Relaxed structures from a DFT study of B on N's site in ScAl7N8 (Cm)

They can include metastable forms and reference structures, such as a clean host or a free molecule. Learned potentials proposed many of the starting structures, and made any amorphous part.

A periodic cell (Al56BN63Sc8, charge -2), relaxed in r2SCAN:
128
Lattice="-10.0372 -6.3218 -0.0035 10.0372 -6.3218 0.0035 0.0141 -6.3218 10.9645" pbc="T T T"
N -2.97 -9.564 0.008
Sc -5.035 -9.456 0.01
Al 0.025 -9.508 0.028
N 1.963 -9.501 0.004
Al -4.937 -6.322 0.037
B -2.9 -6.322 0.009
Al 5.003 -6.322 0.032
N 6.964 -6.322 0.017
Sc -5.035 -3.188 0.011
N -2.97 -3.079 0.009
Al 0.024 -3.136 0.028
N 1.962 -3.143 0.004
Al -2.487 -11.08 0.947
Al 2.521 -11.081 0.948
Al -7.516 -7.885 0.945
Al 2.466 -7.868 0.923
Al 2.466 -4.776 0.923
N -0.601 -11 0.997
N -0.536 -8.094 1.04
Al -2.449 -7.99 0.984
Al 7.55 -7.885 0.951
N -5.669 -7.814 1.013
N 4.377 -7.813 0.981
N -5.669 -4.83 1.013
N 4.378 -4.83 0.981
Al -2.449 -4.653 0.984
N -0.535 -4.55 1.04
N -0.601 -1.643 0.998
Al -4.995 -7.884 2.74
Al 5.014 -7.885 2.735
Al -4.995 -4.76 2.74
Al 5.015 -4.759 2.735
N -3.105 -11.088 2.759
N 1.912 -11.051 2.768
Al 0.011 -11.049 2.753
N -8.125 -7.915 2.765
N -3.098 -7.934 2.815
Al 0.031 -7.937 2.762
N 1.933 -7.92 2.775
N 6.932 -7.878 2.763
N -3.098 -4.71 2.815
Al 0.031 -4.707 2.763
N 1.933 -4.724 2.776
Al 0.011 -1.595 2.753
N 4.375 -6.322 3.549
Al 2.499 -12.644 3.64
N -0.644 -9.5 3.568
N -5.657 -6.322 3.552
Al -2.457 -6.322 3.626
Al 2.493 -6.322 3.643
N -0.644 -3.143 3.568
Al -2.456 -12.644 3.653
N -0.541 -12.643 3.664
Al -7.463 -9.481 3.652
N -5.557 -9.486 3.664
Al -2.529 -9.5 3.659
Al 2.574 -9.485 3.655
N 4.48 -9.48 3.667
Al 7.509 -9.466 3.663
N -0.532 -6.322 3.661
N -2.955 -12.644 5.469
Al 0.028 -12.644 5.504
N 1.984 -12.644 5.5
Sc 5.015 -12.643 5.481
N -7.968 -9.483 5.479
Al -4.997 -9.487 5.508
N -3.05 -9.485 5.498
Sc 0 -9.473 5.48
N 2.069 -9.482 5.482
Al 5.04 -9.478 5.511
N 6.987 -9.481 5.502
N -2.957 -6.322 5.476
Al 0.007 -6.322 5.508
N 1.965 -6.322 5.501
Sc 5.01 -6.322 5.482
Sc 0 -3.17 5.481
Al -2.465 -14.219 6.402
Al 2.555 -14.24 6.429
N -0.58 -14.143 6.441
Al -7.495 -11.053 6.428
Al -2.465 -11.068 6.402
N -0.58 -11.144 6.44
Al 7.55 -11.075 6.431
Al 2.555 -11.047 6.429
Al -2.487 -7.89 6.427
Al 2.542 -7.913 6.431
N -5.618 -10.973 6.464
N 4.435 -10.969 6.473
N -5.602 -7.996 6.469
N 4.419 -7.992 6.467
N -0.604 -7.807 6.47
N -0.604 -4.836 6.469
N -3.086 -14.264 8.164
Al -4.985 -14.226 8.23
Al 0.046 -14.216 8.209
N 1.949 -14.229 8.228
N -8.125 -11.077 8.229
Al -4.985 -11.061 8.23
Al 0.046 -11.072 8.209
N 1.949 -11.059 8.227
N -3.086 -11.023 8.164
Al 5.031 -11.043 8.244
N 6.941 -11.049 8.241
Al -5.006 -7.922 8.241
N -3.097 -7.916 8.237
Al 0.007 -7.886 8.229
N 1.913 -7.889 8.233
Al 0.007 -4.758 8.229
N -0.562 -12.644 8.908
Al -2.476 -12.644 9.036
N -5.647 -9.495 9.028
N 4.39 -9.47 9.032
N -0.653 -6.322 9.017
N -0.533 -15.805 9.139
Al 2.507 -15.816 9.126
Al -7.474 -12.644 9.134
N -5.593 -12.643 9.111
N 4.457 -12.643 9.15
Al 7.5 -12.644 9.127
N -0.534 -9.482 9.139
Al 2.507 -9.472 9.126
Al -2.457 -15.783 9.152
Al 2.508 -12.644 9.173
Al -2.457 -9.504 9.152
N -7.996 -12.644 10.956
Sc -0.381 -12.644 10.963
N 1.946 -12.644 10.963
Sc 10.024 -12.644 10.953

A periodic cell (Al56BN63Sc8, atomic moments summing to 1.1 μB), relaxed in r2SCAN:
128
Lattice="-10.0372 -6.3218 -0.0035 10.0372 -6.3218 0.0035 0.0141 -6.3218 10.9645" pbc="T T T"
Sc -5.022 -9.468 0.004
N -2.942 -9.5 0.02
Al 0.049 -9.51 0.026
N 1.981 -9.493 0.012
B -3.004 -6.318 0.037
Sc -0.152 -6.321 0.024
N 1.987 -6.322 0.008
Al 5.029 -6.322 0.031
N 6.985 -6.322 0.025
Sc -5.02 -3.177 0.004
N 1.982 -3.151 0.012
N -2.941 -3.144 0.02
Al 0.049 -3.133 0.026
Al 2.526 -11.075 0.95
Al -7.511 -7.89 0.947
Al 2.517 -7.882 0.941
Al 2.516 -4.762 0.941
Al -2.47 -11.07 0.951
N -0.586 -10.987 0.997
N -0.505 -8.059 1.035
Al 7.567 -7.895 0.955
N -5.641 -7.811 0.992
N 4.412 -7.813 0.984
N -5.641 -4.835 0.991
N 4.412 -4.832 0.985
N -0.501 -4.583 1.037
N -0.586 -1.656 0.997
Al -2.365 -8.039 1.071
Al -2.361 -4.605 1.071
Al -4.991 -7.879 2.74
Al 5.036 -7.886 2.745
Al -4.99 -4.765 2.739
Al 5.036 -4.758 2.745
N -3.087 -11.08 2.759
Al 0.023 -11.049 2.758
N 1.928 -11.049 2.762
Al -10.014 -7.916 2.755
N -8.11 -7.916 2.759
N -3.082 -7.912 2.811
Al 0.064 -7.934 2.789
N 1.957 -7.918 2.775
N 6.95 -7.885 2.762
N -3.081 -4.729 2.812
Al 0.065 -4.709 2.79
N 1.958 -4.726 2.776
N -5.65 -6.322 3.541
N 4.391 -6.322 3.546
Al 2.501 -12.643 3.641
N -0.632 -9.493 3.568
N -0.631 -3.15 3.568
Al -2.448 -12.643 3.657
N -0.532 -12.643 3.669
Al -7.452 -9.476 3.658
N -5.541 -9.477 3.658
Al -2.515 -9.502 3.671
Al 2.584 -9.489 3.661
N 4.495 -9.488 3.66
Al 7.522 -9.462 3.675
Al -2.436 -6.321 3.668
N -0.518 -6.322 3.665
Al 2.513 -6.322 3.655
Sc 0.003 -15.804 5.495
N -2.956 -12.643 5.476
Al 0.033 -12.643 5.511
N 1.987 -12.644 5.5
Sc 5.012 -12.644 5.481
N -7.966 -9.476 5.478
Al -4.994 -9.477 5.507
N -3.042 -9.48 5.504
Sc 0.002 -9.483 5.494
N 2.07 -9.489 5.482
Al 5.043 -9.489 5.51
N 6.995 -9.485 5.508
N -2.956 -6.322 5.491
Al 0.025 -6.322 5.517
N 1.978 -6.322 5.506
Sc 5.008 -6.322 5.48
Al -2.468 -14.22 6.402
Al 2.553 -14.235 6.433
Al -2.468 -11.067 6.402
Al 2.552 -11.052 6.434
Al 7.561 -11.077 6.44
Al -7.494 -11.045 6.422
Al -2.476 -7.888 6.437
Al 2.543 -7.92 6.426
N -0.586 -14.13 6.468
N -0.586 -11.156 6.468
N -5.615 -10.964 6.452
N 4.435 -10.974 6.478
N -5.602 -7.991 6.475
N 4.421 -8.001 6.454
N -0.595 -7.809 6.472
N -0.594 -4.834 6.472
N -3.098 -14.265 8.189
Al 0.033 -14.213 8.229
N 1.936 -14.209 8.24
N -8.119 -11.064 8.227
Al 0.033 -11.075 8.228
N 1.936 -11.079 8.24
Al -5.009 -11.041 8.21
N -3.098 -11.023 8.19
Al 5.041 -11.045 8.242
Al -4.996 -7.922 8.239
Al 0.015 -7.889 8.229
N 1.917 -7.902 8.231
Al 5.028 -7.925 8.212
Al 0.016 -4.755 8.229
N 6.952 -11.048 8.254
N -3.086 -7.918 8.25
Al -2.524 -12.645 8.959
N -0.636 -12.644 8.997
N -5.648 -9.489 9.033
N 4.389 -9.478 9.036
N -0.632 -6.322 9.026
Al -2.439 -15.798 9.149
N -0.525 -15.802 9.15
Al 2.506 -15.804 9.124
Al -7.503 -12.644 9.102
N -5.616 -12.644 9.066
Al 7.521 -12.644 9.134
Al -2.438 -9.49 9.149
N -0.524 -9.486 9.15
Al 2.506 -9.484 9.124
Al 2.551 -12.644 9.163
N 4.479 -12.644 9.152
N -7.961 -12.644 10.947
Al -5.126 -12.646 10.916
Sc 10.042 -12.643 10.96

A periodic cell (Al56BN63Sc8, charge +2, atomic moments summing to 1.1 μB), relaxed in r2SCAN:
128
Lattice="-10.0372 -6.3218 -0.0035 10.0372 -6.3218 0.0035 0.0141 -6.3218 10.9645" pbc="T T T"
N -2.913 -9.579 0.006
Al 0.032 -9.473 0.012
Sc -4.968 -9.361 0.013
Sc 0.02 -6.361 0.018
N 7.085 -6.353 0.015
Al 5.093 -6.3 0.015
N -2.848 -3.145 0.017
B -3.489 -6.543 0.224
N -4.646 -7.389 0.79
Al -8.176 -7.953 0.94
Al 2.585 -7.872 0.94
Al 7.66 -7.907 0.948
Al 2.605 -4.764 0.934
N 4.493 -4.772 0.947
Al -2.437 -11.104 0.961
N -0.54 -10.974 1.002
Al 2.466 -10.936 1.015
N -0.543 -8.03 1.025
N 4.475 -7.794 0.965
N -5.724 -4.7 1.005
Al -2.461 -4.696 1.023
N -0.591 -4.685 0.991
N -0.315 -1.649 0.955
Al -2.375 -8.145 1.093
Al -4.944 -11.056 2.717
Al 5.083 -7.867 2.73
N 7.021 -7.888 2.738
Al -4.803 -7.788 2.738
Al -4.994 -4.73 2.729
Al 0.071 -4.724 2.748
N 1.979 -4.708 2.735
Al 0.008 -14.232 2.837
N -3.036 -11.082 2.766
Al 0.036 -11.05 2.784
N 1.928 -11.035 2.792
N -8.104 -7.906 2.777
Al 0.075 -7.926 2.785
N 1.978 -7.909 2.752
N -3.085 -4.753 2.796
N -2.947 -7.928 2.876
N -5.632 -6.317 3.483
N 4.431 -6.294 3.518
N -0.627 -3.171 3.534
Al 2.531 -12.631 3.638
Al -7.406 -9.466 3.63
N -0.581 -9.494 3.577
N -5.489 -9.407 3.559
Al 2.543 -6.309 3.627
Al -2.433 -12.646 3.681
N -0.52 -12.643 3.688
Al -2.452 -9.525 3.716
Al 2.604 -9.463 3.675
N 4.523 -9.459 3.662
Al 7.529 -9.481 3.666
Al -2.375 -6.314 3.692
N -0.471 -6.308 3.664
N -7.941 -9.463 5.444
N -2.955 -12.653 5.49
Al 0.056 -12.646 5.53
N 2.012 -12.639 5.489
Sc 5.02 -12.622 5.458
Sc -10.02 -9.479 5.468
Al -4.96 -9.453 5.475
N -3.018 -9.502 5.528
Sc 0.021 -9.499 5.51
N 2.086 -9.487 5.483
Al 5.068 -9.474 5.514
N 7.015 -9.477 5.504
N -2.949 -6.319 5.487
Al 0.065 -6.317 5.507
N 2.019 -6.314 5.488
Sc 5.011 -6.314 5.474
Al -2.458 -14.217 6.424
Al 2.578 -14.229 6.418
Al -2.462 -11.095 6.441
Al 7.576 -11.074 6.423
Al -7.467 -11.024 6.387
Al 2.576 -11.05 6.427
N -5.59 -10.936 6.429
Al -2.457 -7.887 6.42
Al 2.568 -7.923 6.401
N -0.577 -4.826 6.442
N -0.571 -14.137 6.477
N -0.579 -11.176 6.488
N 4.457 -10.961 6.48
N -5.574 -7.976 6.452
N 4.442 -7.992 6.468
N -0.574 -7.804 6.45
N -3.091 -14.263 8.231
Al 0.042 -14.204 8.233
N 1.954 -14.197 8.231
Al 0.044 -11.112 8.233
N 1.956 -11.087 8.238
N 6.98 -11.052 8.238
N -8.12 -11.043 8.2
Al -4.999 -11.018 8.195
Al 5.075 -11.035 8.239
Al -4.967 -7.911 8.215
N -3.058 -7.927 8.238
Al 0.02 -7.904 8.2
N 1.92 -7.92 8.209
Al 5.044 -7.91 8.219
Al 0.017 -4.729 8.186
N -3.093 -11.065 8.254
Al -7.529 -12.645 8.97
N -5.649 -12.61 9.037
N -5.635 -9.47 9.031
N -0.6 -6.315 8.989
Al -2.424 -15.82 9.138
N -0.515 -15.802 9.143
Al 2.518 -15.785 9.114
Al -2.534 -12.678 9.082
N -0.65 -12.655 9.067
Al 2.618 -12.643 9.135
N 4.536 -12.637 9.144
Al 7.544 -12.649 9.102
Al -2.423 -9.495 9.121
N -0.517 -9.502 9.111
Al 2.53 -9.497 9.104
N 4.419 -9.465 9.069
Sc 0.031 -18.868 10.877
Al -5.749 -12.513 10.904
Al -0.009 -9.574 10.925
Sc -4.938 -9.46 10.943
N 1.964 -15.768 10.959
N -7.784 -12.666 10.961
N 2.109 -12.639 10.96
N 1.986 -9.527 10.953

A periodic cell (Al56BN63Sc8, charge +4), relaxed in r2SCAN:
128
Lattice="-10.0372 -6.3218 -0.0035 10.0372 -6.3218 0.0035 0.0141 -6.3218 10.9645" pbc="T T T"
Al 0.078 -9.477 0.006
N 1.985 -9.471 0.006
Al -5.724 -6.328 0.013
Al 5.033 -6.339 0.013
N 2 -3.19 0.013
Sc 4.885 -3.185 0.007
N -2.916 -3.115 -0.001
Al 0.062 -3.144 -0.001
Al 2.581 -7.888 0.949
Al 7.589 -7.842 0.943
Al -2.451 -11.129 0.976
Al 2.524 -10.989 0.998
N -0.61 -10.942 0.953
Al -7.557 -7.968 1.004
N -0.535 -7.993 0.99
N -5.663 -7.851 1.011
N 4.459 -7.828 0.979
N 4.448 -4.854 0.992
N -5.627 -4.808 1.005
Al 2.56 -4.785 0.962
N -0.546 -4.643 0.992
N -0.551 -1.642 0.965
Al -2.344 -7.971 1.087
Al -2.319 -4.366 1.165
N -3.084 -11.05 2.731
N -3.096 -7.868 2.744
Al 5.052 -7.886 2.745
Al -5 -11.079 2.755
Al 0.008 -11.032 2.756
N 1.909 -11.044 2.764
Al -10.029 -7.913 2.759
N -8.13 -7.924 2.78
Al -5.015 -7.878 2.756
Al 0.081 -7.919 2.772
N 1.968 -7.921 2.753
N 6.972 -7.878 2.753
Al -5.003 -4.763 2.756
N -3.085 -4.742 2.778
Al 0.074 -4.729 2.784
N 1.96 -4.73 2.762
N -0.641 -9.465 3.532
N -5.661 -6.32 3.534
N 4.41 -6.325 3.542
N -0.649 -3.167 3.54
Al 2.49 -12.644 3.649
Al 2.531 -6.329 3.642
Al -2.448 -12.631 3.66
N -0.542 -12.633 3.665
Al -7.449 -9.485 3.669
N -5.533 -9.479 3.658
Al -2.513 -9.477 3.657
Al 2.591 -9.483 3.666
N 4.511 -9.484 3.666
Al 7.513 -9.449 3.694
Al -2.414 -6.317 3.666
N -0.507 -6.325 3.652
N 1.975 -12.657 5.499
N -2.969 -12.64 5.498
Al 0.035 -12.638 5.515
N -7.967 -9.484 5.479
Al -4.984 -9.48 5.508
N -3.032 -9.483 5.489
Sc 0.005 -9.49 5.471
N 2.078 -9.495 5.478
Al 5.032 -9.503 5.516
N 6.996 -9.487 5.536
Sc -5.026 -6.337 5.469
N -2.95 -6.341 5.456
Al 0.059 -6.334 5.503
N 2.014 -6.33 5.494
Sc 4.988 -6.323 5.482
Sc 0.012 -3.162 5.479
Al -2.448 -14.214 6.322
Al 2.572 -14.242 6.423
Al -2.466 -11.055 6.404
Al 2.56 -11.066 6.417
Al 7.586 -11.124 6.388
Al -7.466 -11.045 6.401
Al -2.455 -7.895 6.413
Al 2.555 -7.933 6.406
N -0.615 -14.134 6.498
N -0.592 -11.159 6.476
N -5.586 -10.969 6.468
N 4.44 -10.988 6.467
N -5.588 -8.001 6.471
N 4.461 -8.009 6.485
N -0.572 -7.815 6.461
N -0.573 -4.843 6.455
Al 0.085 -14.221 8.219
N 1.962 -14.221 8.236
N -8.08 -11.071 8.211
Al 0.079 -11.07 8.206
N 1.959 -11.099 8.23
Al 5.038 -11.082 8.217
N 6.96 -11.13 8.195
Al -5.002 -11.043 8.225
N -3.084 -11.038 8.248
Al -4.971 -7.934 8.222
N -3.056 -7.938 8.231
Al 0.038 -7.901 8.211
N 1.944 -7.915 8.221
Al 0.082 -4.796 8.191
Al 4.921 -7.944 8.251
N -3.103 -14.289 8.522
Al -2.298 -16.028 8.993
Al -7.507 -12.649 9.03
N -0.572 -12.643 9.026
Al -2.379 -12.548 8.979
N -5.625 -9.492 9.036
N 4.379 -9.52 9.033
N -0.583 -6.333 9.046
N -0.471 -15.838 9.121
Al 2.536 -15.806 9.113
N -5.584 -12.652 9.11
Al 2.609 -12.658 9.127
N 4.517 -12.662 9.141
Al 7.558 -12.694 9.111
Al -2.4 -9.468 9.13
N -0.494 -9.496 9.139
Al 2.493 -9.514 9.105
B -3.096 -14.283 10.03
N -2.972 -15.566 10.76
N 2.107 -12.653 10.961
Sc -9.936 -12.621 10.951
N -7.789 -12.642 10.954
Sc 0.069 -12.637 10.961
N 7.009 -12.607 10.959
Sc -4.987 -9.493 10.954

A periodic cell (Al56BN63Sc8, charge -1, atomic moments summing to 0.6 μB), relaxed in r2SCAN:
128
Lattice="-10.0372 -6.3218 -0.0035 10.0372 -6.3218 0.0035 0.0141 -6.3218 10.9645" pbc="T T T"
N -2.962 -9.558 0.01
Sc -5.035 -9.474 0.005
Al 0.036 -9.514 0.03
N 1.974 -9.502 0.006
Sc -0.264 -6.324 0.03
N 1.948 -6.326 0.003
Al 5.016 -6.325 0.03
N 6.972 -6.32 0.013
Sc -5.024 -3.184 0.001
Al 0.047 -3.124 0.021
N 1.975 -3.149 0.002
B -2.945 -6.336 0.057
Al -2.479 -11.083 0.95
Al 2.533 -11.086 0.942
Al -7.518 -7.892 0.946
Al 2.49 -7.879 0.93
Al 7.56 -7.877 0.949
Al 2.484 -4.771 0.932
N -0.594 -10.999 0.998
N -0.529 -8.088 1.037
Al -2.431 -8.03 1.021
N -5.667 -7.829 1.003
N 4.392 -7.819 0.978
N -5.64 -4.849 0.984
N 4.387 -4.839 0.982
Al -2.375 -4.601 0.962
N -0.499 -4.553 1.034
N -0.591 -1.645 0.995
Al -4.996 -7.889 2.737
Al 5.026 -7.889 2.735
Al -4.985 -4.771 2.723
Al 5.022 -4.762 2.739
N -3.099 -11.088 2.759
Al 0.019 -11.052 2.754
N 1.924 -11.054 2.759
Al -10.022 -7.915 2.752
N -8.121 -7.916 2.762
N -3.094 -7.932 2.815
Al 0.044 -7.942 2.771
N 1.944 -7.924 2.773
N 6.941 -7.881 2.759
N -3.079 -4.728 2.764
Al 0.048 -4.705 2.775
N 1.944 -4.725 2.777
N -5.65 -6.324 3.54
N 4.383 -6.328 3.546
Al 2.502 -12.645 3.639
N -0.638 -9.502 3.569
Al -2.446 -6.324 3.63
Al 2.502 -6.325 3.644
N -0.641 -3.147 3.566
Al -2.453 -12.645 3.657
N -0.537 -12.644 3.669
Al -7.461 -9.479 3.656
N -5.553 -9.485 3.661
Al -2.524 -9.504 3.665
Al 2.582 -9.491 3.654
N 4.493 -9.492 3.654
Al 7.513 -9.471 3.654
N -0.524 -6.323 3.655
N -2.959 -12.64 5.476
Al 0.027 -12.641 5.51
N 1.982 -12.642 5.498
Sc 5.012 -12.643 5.476
N -7.976 -9.477 5.479
Al -4.999 -9.48 5.505
N -3.05 -9.479 5.499
Sc 0.002 -9.479 5.487
N 2.071 -9.486 5.479
Al 5.041 -9.484 5.505
N 6.991 -9.478 5.5
Sc 10.03 -9.479 5.49
N -2.957 -6.314 5.467
Al 0.015 -6.319 5.506
N 1.971 -6.322 5.499
Sc 5.005 -6.319 5.479
Al -2.472 -14.21 6.414
Al 2.548 -14.235 6.431
Al -2.47 -11.06 6.399
Al 2.552 -11.05 6.43
Al 7.555 -11.073 6.427
Al -7.499 -11.047 6.421
Al -2.484 -7.881 6.42
Al 2.545 -7.916 6.424
N -0.589 -14.13 6.463
N -0.586 -11.149 6.461
N -5.622 -10.966 6.456
N 4.433 -10.971 6.472
N -5.607 -7.992 6.468
N 4.424 -7.997 6.459
N -0.601 -7.805 6.464
N -0.599 -4.832 6.465
N -3.09 -14.236 8.204
Al 0.028 -14.207 8.227
N 1.934 -14.215 8.236
N -8.123 -11.07 8.226
Al 0.034 -11.071 8.226
N 1.937 -11.068 8.234
Al -5.005 -11.043 8.217
N -3.099 -10.999 8.17
Al 5.035 -11.042 8.238
N 6.945 -11.04 8.238
Al -5.004 -7.914 8.235
N -3.094 -7.902 8.23
Al 0.011 -7.881 8.222
N 1.916 -7.893 8.226
Al 5.04 -7.911 8.223
Al 0.01 -4.753 8.225
Al -2.517 -12.585 9.018
N -0.619 -12.638 8.972
N -5.651 -9.484 9.027
N 4.39 -9.473 9.028
N -0.645 -6.318 9.017
N -0.532 -15.802 9.146
Al 2.503 -15.808 9.123
Al -7.487 -12.643 9.117
N -5.603 -12.642 9.087
Al 7.509 -12.635 9.124
Al -2.45 -9.471 9.139
N -0.531 -9.475 9.14
Al 2.507 -9.475 9.121
Al -2.451 -15.788 9.154
Al 2.528 -12.642 9.168
N 4.465 -12.64 9.151
Al -5.014 -12.678 10.948
N -7.979 -12.648 10.949
Sc 10.035 -12.642 10.952
N -2.939 -9.4 10.962

A periodic cell (Al56BN63Sc8, charge +1, atomic moments summing to 1.6 μB), relaxed in r2SCAN:
128
Lattice="-10.0372 -6.3218 -0.0035 10.0372 -6.3218 0.0035 0.0141 -6.3218 10.9645" pbc="T T T"
N -2.951 -9.527 0.004
Al 0.039 -9.502 0.017
N 1.972 -9.479 0.013
Sc 5.008 -9.486 0.006
Al -5.345 -6.322 0.023
B -3.075 -6.322 0.019
Sc -0.071 -6.322 0.001
N 2.018 -6.322 0.004
Al 5.033 -6.322 0.031
N 6.987 -6.322 0.017
N 1.972 -3.165 0.014
Sc 5.008 -3.158 0.006
N -2.951 -3.117 0.004
Al 0.039 -3.142 0.017
Al -2.466 -11.087 0.948
Al 2.532 -7.882 0.947
Al 2.531 -4.762 0.947
N -0.579 -10.984 0.991
Al 2.501 -11.048 0.971
N -0.551 -8.027 1.012
Al -7.536 -7.918 0.967
Al 7.57 -7.878 0.951
N -5.661 -7.839 1.019
N 4.418 -7.81 0.989
N -5.661 -4.805 1.019
N 4.418 -4.834 0.988
N -0.55 -4.617 1.011
N -0.579 -1.66 0.991
Al -2.396 -8.107 1.062
Al -2.396 -4.537 1.062
Al 5.039 -7.882 2.75
Al 5.039 -4.762 2.75
N -3.084 -11.08 2.755
Al 0.018 -11.047 2.761
N 1.921 -11.046 2.775
Al -10.019 -7.918 2.757
N -8.116 -7.92 2.772
Al -5.001 -7.886 2.761
N -3.089 -7.908 2.791
Al 0.048 -7.925 2.778
N 1.943 -7.917 2.766
N 6.953 -7.885 2.759
Al -5 -4.757 2.76
N -3.089 -4.735 2.79
Al 0.048 -4.719 2.778
N 1.943 -4.727 2.766
N -5.652 -6.322 3.547
N 4.387 -6.322 3.547
Al 2.498 -12.643 3.649
N -0.639 -9.485 3.555
Al 2.508 -6.322 3.649
N -0.639 -3.159 3.554
Al -2.447 -12.644 3.66
N -0.534 -12.644 3.667
Al -7.458 -9.485 3.664
N -5.544 -9.484 3.665
Al -2.52 -9.504 3.671
Al 2.58 -9.481 3.667
N 4.493 -9.481 3.669
Al 7.518 -9.461 3.674
Al -2.436 -6.322 3.665
N -0.522 -6.322 3.663
N -2.953 -12.644 5.481
Al 0.038 -12.644 5.51
N 1.99 -12.644 5.505
Sc 5.012 -12.644 5.487
N -7.966 -9.482 5.483
Al -4.994 -9.483 5.514
N -3.041 -9.478 5.503
Sc 0.002 -9.48 5.484
N 2.071 -9.484 5.486
Al 5.043 -9.482 5.517
N 6.996 -9.487 5.507
N -2.954 -6.322 5.481
Al 0.031 -6.322 5.516
N 1.984 -6.322 5.502
Sc 5.01 -6.322 5.479
Sc 0.003 -3.164 5.484
Al -2.463 -14.224 6.396
Al 2.559 -14.238 6.431
Al -2.463 -11.064 6.396
Al 7.567 -11.081 6.435
Al -7.488 -11.048 6.424
Al 2.559 -11.049 6.431
Al -2.47 -7.884 6.432
Al 2.549 -7.917 6.428
N -0.583 -14.133 6.465
N -0.583 -11.154 6.465
N -5.608 -10.972 6.468
N 4.44 -10.97 6.478
N -5.597 -7.995 6.475
N 4.429 -7.994 6.471
N -0.588 -7.809 6.471
N -0.587 -4.834 6.471
N -3.082 -14.256 8.204
Al 0.055 -14.224 8.216
N 1.95 -14.211 8.239
N -8.108 -11.067 8.233
Al 0.055 -11.064 8.216
N 1.95 -11.077 8.239
Al -4.994 -11.041 8.221
N -3.081 -11.032 8.204
Al 5.049 -11.044 8.239
N 6.96 -11.05 8.247
Al -4.988 -7.922 8.236
N -3.078 -7.916 8.244
Al 0.023 -7.886 8.227
N 1.929 -7.899 8.236
Al 5.043 -7.925 8.224
Al 0.024 -4.758 8.227
Al -2.44 -12.644 8.907
N -0.59 -12.644 8.992
N -5.639 -9.49 9.036
N 4.398 -9.476 9.039
N -0.619 -6.322 9.034
Al -2.43 -15.809 9.139
N -0.518 -15.801 9.144
Al 2.514 -15.802 9.125
Al -7.498 -12.644 9.098
N -5.584 -12.644 9.107
Al 2.576 -12.644 9.15
Al 7.532 -12.644 9.13
Al -2.43 -9.479 9.139
N -0.518 -9.486 9.144
Al 2.514 -9.486 9.125
N 4.495 -12.644 9.15
Sc -10.009 -12.644 10.955
N -7.914 -12.644 10.959

A periodic cell (Al56BN63Sc8, charge +3, atomic moments summing to 0.5 μB), relaxed in r2SCAN:
128
Lattice="-10.0372 -6.3218 -0.0035 10.0372 -6.3218 0.0035 0.0141 -6.3218 10.9645" pbc="T T T"
Al 0.087 -9.485 0.012
N 2.008 -9.488 0.008
Al 5.036 -6.327 0.014
N 1.98 -3.186 0.01
N -2.937 -3.118 0
Al 0.051 -3.143 0.003
Al -2.478 -11.066 0.944
Al 2.579 -7.892 0.945
Al 7.571 -7.843 0.946
Al 2.547 -11.054 0.964
N -0.617 -10.938 0.96
N -0.521 -7.995 0.99
Al -7.581 -7.94 0.991
N 4.459 -7.825 0.977
N -5.589 -4.867 0.973
Al 2.565 -4.772 0.954
N 4.452 -4.84 0.983
N -0.557 -4.64 0.995
N -0.574 -1.654 0.974
Al -2.339 -7.971 1.053
N -5.719 -7.862 1.052
Al -2.34 -4.395 1.145
N 1.922 -11.053 2.747
N -3.085 -11.049 2.73
Al 0.012 -11.035 2.745
N -3.092 -7.87 2.731
Al 5.048 -7.886 2.744
Al -5.003 -4.777 2.746
Al 5.038 -4.753 2.748
N -8.146 -7.925 2.783
Al -5.019 -7.887 2.761
Al 0.08 -7.92 2.77
N 1.968 -7.922 2.752
N 6.964 -7.877 2.758
Al 10.035 -7.914 2.767
N -3.087 -4.743 2.779
Al 0.067 -4.726 2.781
N 1.955 -4.73 2.757
N -0.636 -9.469 3.533
N -5.662 -6.324 3.541
N 4.407 -6.322 3.539
N -0.655 -3.169 3.545
Al 2.487 -12.649 3.647
Al 2.528 -6.328 3.639
Al -2.453 -12.627 3.661
N -0.546 -12.63 3.666
Al -7.457 -9.483 3.664
N -5.539 -9.483 3.664
Al -2.513 -9.479 3.651
Al 2.589 -9.491 3.656
N 4.509 -9.493 3.654
Al 7.508 -9.448 3.697
Al -2.419 -6.32 3.663
N -0.51 -6.325 3.652
N 1.971 -12.655 5.499
N -2.97 -12.646 5.504
Al 0.026 -12.641 5.515
N -7.972 -9.485 5.478
Al -4.988 -9.482 5.506
N -3.034 -9.485 5.49
Sc 0.001 -9.492 5.471
N 2.075 -9.496 5.472
Al 5.028 -9.5 5.514
N 6.992 -9.482 5.539
Sc 10.041 -9.48 5.485
Sc -5.026 -6.335 5.472
N -2.951 -6.337 5.459
Al 0.054 -6.332 5.503
N 2.007 -6.33 5.492
Sc 4.988 -6.326 5.482
Al -2.466 -14.215 6.378
Al 2.567 -14.242 6.421
Al -2.472 -11.064 6.414
Al 2.555 -11.065 6.418
Al 7.58 -11.112 6.4
Al -7.473 -11.048 6.405
Al -2.459 -7.894 6.414
Al 2.552 -7.933 6.411
N -0.617 -14.132 6.498
N -0.598 -11.159 6.475
N -5.591 -10.968 6.462
N 4.437 -10.988 6.465
N -5.593 -8.001 6.468
N 4.451 -8.009 6.481
N -0.578 -7.815 6.458
N -0.578 -4.841 6.453
Al 0.082 -14.218 8.221
N 1.962 -14.218 8.235
N -8.09 -11.071 8.21
Al 0.063 -11.073 8.209
N 1.945 -11.098 8.228
Al 5.038 -11.07 8.219
N 6.964 -11.1 8.21
Al -5.009 -11.045 8.218
Al -4.978 -7.93 8.221
N -3.064 -7.934 8.23
Al 0.028 -7.898 8.212
N 1.929 -7.912 8.219
Al 0.071 -4.789 8.194
N -3.086 -11.057 8.261
Al 4.941 -7.944 8.258
N -3.115 -14.288 8.476
Al -2.302 -15.977 9.033
Al -2.392 -12.587 9.015
N -0.576 -12.646 9.027
N -5.627 -9.49 9.027
N 4.353 -9.523 9.016
N -0.6 -6.329 9.033
N -0.463 -15.829 9.126
Al 2.532 -15.81 9.109
Al 2.606 -12.653 9.128
N 4.515 -12.657 9.138
Al 7.547 -12.679 9.11
Al -7.52 -12.648 9.062
N -5.616 -12.638 9.079
Al -2.416 -9.473 9.132
N -0.509 -9.495 9.14
Al 2.48 -9.509 9.104
B -3.337 -14.275 10.072
N -2.958 -15.624 10.803
N -7.873 -12.653 10.947
Al -5.479 -12.731 10.941
N 2.105 -12.652 10.96
Sc -9.989 -12.623 10.954
Sc 0.06 -12.635 10.962
N 7.012 -12.601 10.961
Sc -5.009 -9.502 10.952
Sc 4.912 -9.465 10.953
